Relaxed surfaces of NiSnO3 (R3c)

Miller indices refer to the conventional cell with roughly a = 5.2 Å, c = 14.0 Å. A slab's termination, or an adsorbate's site, needn't be the most stable one. Unless it was free, the lattice is the bulk crystal's, which may come from another functional.

A (12-35) slab (14 Ni, 42 O and 14 Sn atoms, net moment 2 μB), relaxed in r2SCAN+U with the first 28 atoms held:
70
Lattice="5.5587 0 0 2.4518 13.5938 0 0 0 24.0616" pbc="T T F"
Sn 5.528 6.021 10.23
Ni 3.117 11.469 10.195
O 7.842 13.33 10.352
O 4.318 9.74 10.509
O 7.098 10.252 10.658
O 3.587 6.681 10.799
Ni 3.444 0.381 10.924
Sn 2.748 8.527 10.959
O 6.366 7.665 11.086
O 2.611 3.739 11.517
Ni 0.665 2.888 11.654
Sn 5.528 11.034 11.689
O 5.39 4.749 11.811
O 1.866 1.159 11.968
O 4.646 1.671 12.117
O 3.587 11.694 12.258
Ni 3.444 5.394 12.383
Sn 2.748 13.54 12.418
O 6.366 12.678 12.545
O 2.611 8.752 12.976
Sn 3.076 2.453 13.148
Ni 6.224 7.901 13.113
O 5.39 9.762 13.27
O 1.866 6.172 13.427
O 4.646 6.684 13.576
O 1.135 3.113 13.717
Ni 3.444 10.407 13.842
Sn 5.855 4.959 13.877
O 4.868 2.263 7.259
Sn 2.387 9.713 7.262
Ni 3.139 1.476 7.48
O 2.22 3.115 7.529
O 6.586 13.42 7.545
O 1.658 0.311 7.717
O 6.049 10.34 7.878
Ni 5.846 3.767 8.062
Sn 5.152 12.12 8.119
O 3.305 11.286 8.21
Sn 5.552 0.954 8.69
O 4.965 7.319 8.687
Ni 3.161 6.5 8.814
O 2.27 8.313 8.88
O 4.299 4.754 9.012
O 1.544 5.262 9.126
O 3.591 1.652 9.445
Ni 5.84 8.917 9.401
Sn 2.727 3.505 9.475
O 0.763 2.625 9.682
O 5.051 12.332 10.119
O 3.918 4.08 14.02
O 0.117 0.223 14.417
Ni 6.222 12.892 14.577
O 2.887 1.113 14.667
Sn 3.137 7.436 14.651
O 7.431 11.143 15.028
Sn 5.825 9.917 15.244
O 4.639 11.678 15.16
O 6.772 8.136 15.386
Ni 0.993 2.105 15.491
O 3.995 9.102 15.477
O 5.581 5.21 15.841
Sn 3.08 12.71 16.009
Ni 3.853 4.275 16.081
O 2.973 6.157 16.198
O 4.942 2.63 16.451
Ni 6.719 6.453 16.496
Sn 3.422 1.385 16.638
O 2.355 3.108 16.594
O 6.776 13.144 16.684
O 1.596 0.49 17.034

A (12-38) slab (18 Ni, 54 O and 18 Sn atoms, net moment 2 μB), relaxed in r2SCAN+U with the first 34 atoms held:
90
Lattice="7.6261 0 0 0.4776 11.8195 0 0 0 25.2884" pbc="T T F"
O 2.675 11.658 10.706
Ni 0.723 10.815 10.809
Ni 4.536 10.815 10.809
O 4.097 8.823 10.962
O 4.944 0.913 11.071
O 5.183 6.352 11.321
O 6.488 10.257 11.449
Sn 2.242 8.274 11.59
Sn 6.055 8.274 11.59
O 7.91 7.447 11.692
O 6.249 3.442 11.929
Ni 0.485 2.599 12.033
Ni 4.298 2.599 12.033
O 0.046 0.607 12.185
O 1.37 4.517 12.294
O 1.609 9.956 12.544
O 2.436 2.041 12.672
Sn 2.003 0.059 12.814
Sn 5.816 0.059 12.814
O 4.336 11.05 12.915
O 2.675 7.045 13.152
Ni 0.723 6.203 13.256
Ni 4.536 6.203 13.256
O 4.097 4.211 13.409
O 5.422 8.121 13.517
O 5.183 1.74 13.767
O 6.488 5.645 13.895
Sn 2.242 3.662 14.037
Sn 6.055 3.662 14.037
O 0.284 2.835 14.138
O 6.727 10.649 14.375
Ni 0.962 9.807 14.479
Ni 4.775 9.807 14.479
O 0.523 7.814 14.632
O 6.88 10.416 6.705
Ni 8.062 11.797 7.213
O 0.77 1.762 7.465
O 0.813 7.921 7.596
O 2.248 11.141 7.703
O 4.062 8.489 7.891
Sn 2.188 9.201 8.021
Sn 5.878 9.428 8.018
O 2.313 4.271 8.35
Ni 0.382 3.443 8.379
O 3.673 1.778 8.498
Ni 4.062 3.649 8.531
O 4.846 5.372 8.686
O 5.944 3.011 8.859
O 5.092 11.026 8.925
Sn 1.827 1.021 9.026
O 7.303 0.146 9.235
Sn 5.49 1.037 9.171
O 6.253 8.059 9.449
Ni 4.308 7.122 9.508
Ni 0.5 7.253 9.46
O 7.698 5.181 9.619
O 1.423 9.168 9.908
O 1.116 2.667 10.128
O 2.43 6.669 10.184
Sn 2.012 4.658 10.335
Sn 5.857 4.692 10.341
O 3.887 3.819 10.555
O 1.851 11.701 14.782
O 1.616 5.322 15.022
O 2.894 9.28 15.16
Sn 6.313 7.234 15.331
Sn 2.466 7.281 15.258
O 4.321 6.454 15.397
O 2.708 2.378 15.508
Ni 0.732 1.562 15.689
Ni 4.576 1.561 15.708
O 4.613 11.432 15.936
O 5.431 3.475 15.996
O 5.674 8.955 16.211
O 6.514 0.95 16.438
Sn 6.52 10.768 16.389
Sn 2.734 10.917 16.604
O 0.716 10.049 16.735
Ni 4.705 5.18 16.847
O 6.594 5.935 16.842
Ni 0.949 5.289 16.96
O 1.751 7.073 17.125
O 0.548 3.311 17.197
O 1.622 0.868 17.418
Sn 2.552 2.665 17.529
O 2.974 4.578 17.619
Sn 6.282 2.592 17.71
O 4.349 1.819 17.857
Ni 1.589 8.703 17.948
O 2.979 9.851 18.221

A (22-43) slab (18 Ni, 54 O and 18 Sn atoms, net moment 2 μB), relaxed in r2SCAN+U with the first 38 atoms held:
90
Lattice="9.0428 0 0 1.5071 9.6989 0 0 0 25.7087" pbc="T T F"
O 1.365 6.526 10.776
O 7.686 6.522 10.79
Ni 1.507 0.152 10.897
O 3.006 4.063 10.911
Sn 4.521 0.667 11.041
O 4.513 6.456 11.026
O 6.179 3.997 11.148
O 8.901 3.993 11.161
Ni 7.536 2.402 11.525
Sn 1.507 2.916 11.669
O 2.872 1.325 12.033
O 9.193 1.321 12.047
Ni 4.521 4.651 12.154
O 6.02 8.561 12.168
O 6.02 1.255 12.283
Sn 7.536 5.165 12.298
O 2.872 8.492 12.418
O 9.193 8.495 12.405
Ni 1.507 6.9 12.782
Sn 4.521 7.414 12.926
O 3.164 5.819 13.304
O 5.887 5.823 13.29
O 7.528 3.361 13.425
Ni 7.536 9.149 13.411
O 9.035 5.753 13.54
Sn 1.507 9.663 13.555
O 1.657 3.295 13.662
O 4.379 3.291 13.676
Ni 3.014 1.699 14.039
Sn 6.029 2.214 14.183
O 7.394 0.622 14.547
O 4.671 0.619 14.561
Ni 9.043 3.948 14.668
O 1.499 7.859 14.682
O 1.499 0.552 14.797
Sn 3.014 4.463 14.812
O 4.671 7.793 14.919
O 7.394 7.789 14.933
O 6.119 9.504 7.133
O 1.375 0.184 7.435
O 7.704 0.25 7.408
Sn 7.328 6.599 7.458
Ni 1.46 8.395 7.796
Sn 4.521 8.783 7.987
O 3.073 7.334 8.184
Ni 5.967 0.595 8.268
O 7.497 4.739 8.327
Sn 9.02 1.245 8.544
O 5.734 7.104 8.484
O 9.015 7.16 8.462
O 4.369 4.525 8.595
O 1.711 4.66 8.684
Ni 2.982 3.163 9.068
Sn 6.03 3.653 9.196
O 4.675 1.971 9.416
O 7.372 2.101 9.424
Ni 9.132 5.286 9.585
Sn 3.051 5.883 9.609
O 1.462 1.971 9.721
O 1.481 9.248 9.727
O 7.41 9.185 9.943
O 4.658 9.204 9.966
Ni 6.017 7.604 10.349
Sn 9.045 8.061 10.43
Ni 6.048 6.246 15.24
Sn 9.054 6.718 15.398
O 7.659 5.142 15.713
O 1.38 5.119 15.785
O 2.991 2.648 16.003
O 4.598 4.999 15.951
Sn 5.961 9.007 16.094
O 8.853 2.591 16.237
Ni 2.879 8.411 16.162
O 6.211 2.549 16.262
Ni 7.511 0.898 16.547
Sn 1.47 1.433 16.631
Ni 4.539 3.284 17.142
O 4.346 9.656 17.088
O 0.122 0.059 17.165
Sn 7.654 3.947 17.308
O 6.028 7.177 17.341
O 7.523 9.475 17.289
O 9.267 6.918 17.389
O 2.884 6.96 17.538
Ni 1.554 5.559 17.782
Sn 4.529 5.884 17.82
Ni 7.774 7.776 18.041
O 5.907 4.356 18.262
O 3.136 4.484 18.279
O 9.203 4.409 18.435

A (12-38) slab (18 Ni, 54 O and 18 Sn atoms, net moment 1.7 μB), relaxed in r2SCAN+U with the first 36 atoms held:
90
Lattice="7.6261 0 0 0.4776 11.8195 0 0 0 25.9031" pbc="T T F"
O 6.249 3.442 10.809
Ni 0.485 2.599 10.913
Ni 4.298 2.599 10.913
O 0.046 0.607 11.066
O 1.37 4.517 11.174
O 1.609 9.956 11.424
O 2.436 2.041 11.552
Sn 2.003 0.059 11.694
Sn 5.816 0.059 11.694
O 4.336 11.05 11.796
O 2.675 7.045 12.033
Ni 0.723 6.203 12.136
Ni 4.536 6.203 12.136
O 4.097 4.211 12.289
O 5.422 8.121 12.398
O 5.183 1.74 12.647
O 6.488 5.645 12.776
Sn 2.242 3.662 12.917
Sn 6.055 3.662 12.917
O 0.284 2.835 13.019
O 6.727 10.649 13.256
Ni 0.962 9.807 13.359
Ni 4.775 9.807 13.359
O 0.523 7.814 13.512
O 1.848 11.724 13.621
O 1.609 5.344 13.87
O 2.914 9.248 13.999
Sn 2.481 7.266 14.14
Sn 6.294 7.266 14.14
O 4.336 6.438 14.242
O 2.675 2.433 14.479
Ni 0.723 1.591 14.582
Ni 4.536 1.591 14.582
O 4.575 11.418 14.735
O 5.422 3.508 14.844
O 5.661 8.947 15.094
O 2.172 4.227 7.205
O 3.851 1.515 7.339
Ni 4.033 3.667 7.316
Ni 0.363 3.649 7.394
O 4.867 5.442 7.596
O 6.131 3.095 7.717
O 7.374 0.203 8.042
Sn 1.833 1.08 8.009
Sn 5.681 1.21 8.15
O 6.218 7.928 8.441
Ni 4.391 7.121 8.49
Ni 0.423 7.289 8.547
O 7.706 5.23 8.601
O 1.283 9.06 8.802
O 1.105 2.694 9.028
O 2.457 6.659 9.028
Sn 2.071 4.693 9.238
Sn 5.821 4.735 9.233
O 3.89 3.738 9.368
O 2.704 11.628 9.535
Ni 0.699 10.729 9.631
O 4.093 8.823 9.807
Ni 4.49 10.743 9.8
O 4.91 0.883 9.957
O 5.128 6.323 10.269
O 6.434 10.278 10.302
Sn 6.065 8.248 10.443
Sn 2.225 8.273 10.426
O 7.907 7.38 10.619
O 6.501 1.057 15.313
Sn 6.528 10.851 15.4
Sn 2.74 10.823 15.458
O 6.715 5.95 15.622
O 0.762 10.068 15.593
Ni 0.987 5.142 15.812
Ni 4.751 5.212 15.857
O 1.8 7.069 16.029
O 0.538 3.154 16.067
O 1.663 0.767 16.336
Sn 2.535 2.566 16.506
Sn 6.224 2.735 16.542
O 2.932 4.566 16.589
O 4.386 1.873 16.762
O 3.134 9.54 16.903
Ni 5.043 8.905 17.102
Ni 1.26 8.776 17.216
O 4.575 6.752 17.332
O 5.827 10.621 17.266
O 5.734 4.358 17.591
Sn 6.639 6.245 17.666
O 6.916 8.176 17.672
Sn 2.603 6.348 17.786
O 0.78 5.326 17.888
O 2.002 7.848 18.802

A (21-37) slab (16 Ni, 48 O and 16 Sn atoms, net moment 0.3 μB), relaxed in r2SCAN+U with the first 31 atoms held:
80
Lattice="9.242 0 0 1.0806 9.1786 0 0 0 24.7814" pbc="T T F"
Ni 4.627 5.19 10.407
Sn 2.931 2.643 10.493
O 2.643 4.747 10.637
O 2.995 0.651 10.899
O 0.875 2.716 11.039
Ni 6.299 1.826 11.057
Sn 5.683 8.457 11.143
O 1.867 7.555 11.172
O 7.917 0.464 11.297
O 9.326 5.534 11.553
Ni 9.051 7.639 11.707
Sn 7.355 5.092 11.793
O 7.067 7.196 11.937
O 7.419 3.1 12.199
O 5.299 5.165 12.339
Sn 9.026 1.727 12.443
Ni 1.48 4.274 12.356
O 5.211 0.826 12.471
O 3.099 2.913 12.597
O 4.507 7.983 12.852
Ni 3.152 0.909 13.006
Sn 2.537 7.541 13.093
O 1.168 0.466 13.237
O 2.601 5.549 13.499
O 9.723 7.614 13.638
Sn 4.208 4.176 13.742
Ni 5.904 6.723 13.656
O 0.393 3.274 13.771
O 7.523 5.362 13.897
O 7.851 1.253 14.152
Ni 7.576 3.358 14.306
O 7.172 4.708 7.312
O 6.897 0.238 7.382
O 5 2.121 7.513
Ni 3.469 3.212 7.47
Ni 5.155 0.1 7.82
O 6.439 7.304 7.77
O 4.406 8.914 7.923
Sn 4.48 6.89 8.076
O 4.418 4.84 8.162
Ni 7.832 5.995 8.432
O 2.462 7.009 8.437
Sn 6.132 3.513 8.503
O 2.164 2.783 8.659
O 9.324 4.816 8.725
O 0.439 0.734 8.962
Ni 9.477 2.765 9.078
Sn 7.802 0.199 9.158
O 7.513 2.328 9.371
O 8.882 7.329 9.493
Ni 2.934 8.695 9.578
O 5.708 0.26 9.776
Sn 1.299 6.02 9.777
O 6.649 5.129 9.897
O 4.552 7.163 10.117
O 4.908 3.112 10.281
Sn 5.903 0.793 14.367
O 5.588 2.933 14.556
O 6.923 8.003 14.813
O 3.833 0.971 14.966
Ni 10.257 9.143 14.99
O 4.737 5.746 15.077
Sn 8.689 6.588 15.139
O 2.664 7.757 15.248
Ni 2.677 5.761 15.505
O 3.002 3.715 15.591
Sn 0.983 3.223 15.673
O 0.854 5.281 15.87
Ni 4.522 2.556 16.209
O 8.275 3.204 16.221
Sn 3.832 9.036 16.215
O 1.246 1.261 16.276
O 9.144 8.205 16.295
O 5.971 1.151 16.553
Ni 7.234 8.317 16.797
Sn 5.591 5.762 16.875
O 7.453 6.292 16.857
O 5.079 7.778 17.243
O 5.487 3.841 17.427
Sn 7.173 2.441 17.752

A (21-34) slab (14 Ni, 42 O and 14 Sn atoms), relaxed in r2SCAN+U with the first 29 atoms held:
70
Lattice="5.5587 0 0 -0.6552 12.9135 0 0 0 25.6342" pbc="T T F"
O 0.152 5.965 10.815
O 4.735 2.954 11.137
O 1.211 0.805 11.273
Ni 2.789 2.107 11.297
Ni 2.461 8.564 11.297
O 3.991 0.374 11.587
Sn 2.093 5.538 11.574
Sn 1.766 11.994 11.574
O -0.176 11.14 11.748
O 4.408 8.151 12.053
O 2.604 10.311 12.351
O 1.628 7.3 12.672
O 3.663 5.151 12.809
Ni -0.318 6.453 12.833
Ni -0.646 12.91 12.833
Sn 4.873 3.427 13.11
O 0.884 4.72 13.122
Sn 4.545 9.883 13.11
O 2.931 2.572 13.284
O 1.301 12.497 13.589
O 0.152 1.744 13.887
O 4.08 11.646 14.208
O 0.556 9.497 14.345
Ni 2.461 4.342 14.368
Ni 2.134 10.799 14.368
Sn 2.093 1.316 14.646
Sn 1.766 7.773 14.646
O 3.335 9.066 14.658
O -0.176 6.918 14.819
O 2.394 10.964 7.188
O 2.346 7.723 7.578
O 4.483 7.169 8.084
O 1.458 5.026 8.174
Ni 2.97 6.108 8.264
Ni 2.595 12.486 8.321
Sn 2.229 9.533 8.442
O 3.947 4.546 8.509
O 0.525 2.489 8.68
Sn 2.387 3.293 8.655
O 4.411 12.384 9.016
O 3.279 1.539 9.135
Ni 0.006 4.296 9.613
O 1.582 11.463 9.659
O 3.72 9.419 9.789
Ni -0.328 10.791 9.77
O 0.869 8.95 9.914
Sn 5.229 1.202 9.969
Sn 4.87 7.643 10.008
O 2.934 6.785 10.243
O 1.932 3.775 10.625
O 4.409 3.92 15.192
O 2.6 6.06 15.399
O 1.56 3.04 15.702
Ni 5.202 2.204 15.79
O 3.647 0.962 15.991
Ni 4.894 8.641 15.954
Sn 4.207 11.996 16.149
O 0.754 0.507 16.232
Sn 4.625 5.691 16.31
O 1.327 8.286 16.677
O 2.297 11.49 16.683
O -0.472 10.466 17.017
O 4.072 7.396 17.24
Ni 2.258 6.601 17.342
Ni 2.324 0.41 17.429
O 0.687 5.212 17.49
Sn 1.906 3.638 17.595
O 3.395 4.858 17.796
Sn 1.371 9.947 17.912
O 1.967 1.926 18.483

A (13-44) slab (18 Ni, 54 O and 18 Sn atoms, net moment 0.3 μB), relaxed in r2SCAN+U with the first 38 atoms held:
90
Lattice="7.6261 0 0 -0.9552 12.2451 0 0 0 25.8577" pbc="T T F"
O 2.682 1.752 10.812
O 0.899 9.964 10.936
Sn 1.093 12.079 11.056
Sn 4.906 12.079 11.056
Ni 3.09 6.41 11.27
Ni 6.903 6.41 11.27
O 3.29 8.524 11.405
O 2.443 4.484 11.51
O 3.051 11.478 11.634
O 5.19 3.404 11.863
O 5.778 10.379 11.992
O 4.951 6.346 12.116
Sn 1.332 8.462 12.237
Sn 5.145 8.462 12.237
Ni 3.328 2.792 12.45
Ni 7.141 2.792 12.45
O -0.284 4.906 12.586
O 6.495 0.866 12.691
O -0.523 7.86 12.814
O 0.66 12.032 13.043
O 2.204 6.761 13.173
O 1.377 2.728 13.297
Sn 1.571 4.844 13.418
Sn 5.384 4.844 13.418
Ni 2.612 11.419 13.631
Ni 6.425 11.419 13.631
O 3.767 1.289 13.767
O 1.965 9.493 13.872
O 3.529 4.242 13.995
O 4.712 8.414 14.224
O 6.256 3.143 14.354
O 4.473 11.356 14.478
Sn 1.81 1.226 14.598
Sn 5.623 1.226 14.598
Ni 2.851 7.801 14.812
Ni 6.664 7.801 14.812
O -0.762 9.916 14.947
O 6.017 5.876 15.052
O 5.181 5.675 7.221
Ni 7.151 4.981 7.808
Ni 3.537 5.014 7.893
O -0.238 7.064 7.882
O 6.647 3.122 8.073
O 1.655 2.002 8.411
O 1.527 5.052 8.424
O 2.372 8.886 8.414
Sn 5.499 6.968 8.72
Sn 1.562 7.193 8.783
Ni 7.471 1.511 8.932
Ni 3.483 1.312 9.004
O 3.79 3.478 9.049
O 2.048 11.758 9.217
O 3.578 6.464 9.278
O 4.748 10.65 9.584
O 5.437 1.326 9.704
O 6.323 5.343 9.711
Sn 5.667 3.402 9.846
Sn 1.809 3.456 9.816
Ni 2.886 10.07 9.882
Ni 6.58 10.078 10.134
O -0.744 12.152 10.182
O 6.041 8.121 10.289
O -0.013 2.848 10.533
O 1.134 6.984 10.745
O -0.05 0.674 15.191
O 1.098 4.755 15.397
O 1.697 11.791 15.616
Sn 1.123 9.855 15.68
O 0.858 7.734 15.777
Sn 4.877 9.906 15.934
Ni 3.091 4.225 15.99
Ni 6.843 4.153 16.012
O 2.483 2.317 16.171
O 3.231 6.335 16.263
O 2.95 9.28 16.355
O 5.134 1.222 16.635
O 5.716 8.152 16.717
O 4.892 4.223 16.908
Sn 1.228 6.104 16.92
Sn 5.196 6.287 16.862
Ni 7.197 0.443 17.157
Ni 3.239 0.642 17.197
O 7.298 2.718 17.376
O 5.532 10.976 17.405
O 7.025 5.678 17.595
O 2.094 4.566 17.949
O 1.34 0.613 18.002
Sn 1.591 2.604 18.023
Sn 5.303 2.643 18.169
O 3.439 2.037 18.731
